Relaxed crystal structures

Er2NiAs2 (P63/mmc), relaxed in r2SCAN:
{"group": "P6_3/mmc", "cell": {"a": 4.049, "c": 14.022}, "sites": [["Er", "4f", "1/3", "2/3", 0.6177], ["Ni", "2b", 0, 0, 0.25], ["As", "2a", 0, 0, 0], ["As", "2c", "1/3", "2/3", 0.25]]}

Ba2NiAs2 (Cmcm), relaxed in r2SCAN:
{"group": "Cmcm", "cell": {"a": 7.148, "b": 13.714, "c": 5.366}, "sites": [["Ba", "4c", 0, 0.4172, 0.25], ["Ba", "4c", 0, 0.79, 0.25], ["Ni", "4a", 0, 0, 0], ["As", "8g", 0.2075, 0.1025, 0.25]]}

Cs2NiAs2 (Cmcm), relaxed in r2SCAN:
{"group": "Cmcm", "cell": {"a": 10.938, "b": 11.773, "c": 5.643}, "sites": [["Cs", "8g", 0.2954, 0.88, 0.25], ["Ni", "4c", 0, 0.9923, 0.25], ["As", "8f", 0, 0.1596, 0.0166]]}

Cs2NiAs2 (P21/c), relaxed in r2SCAN:
{"group": "P2_1/c", "cell": {"a": 11.468, "b": 5.844, "c": 5.993, "beta": 92.01}, "sites": [["Cs", "4e", 0.2541, 0.9583, 0.2126], ["Ni", "2a", 0, 0, 0], ["As", "4e", 0.0428, 0.1271, 0.6426]]}

Cs2NiAs2 (Pmma), relaxed in r2SCAN:
{"group": "Pmma", "cell": {"a": 6.146, "b": 7.224, "c": 8.084}, "sites": [["Cs", "2f", 0.25, 0.5, 0.8286], ["Cs", "2e", 0.25, 0, 0.6354], ["Ni", "2a", 0, 0, 0], ["As", "4k", 0.25, 0.1667, 0.1628]]}
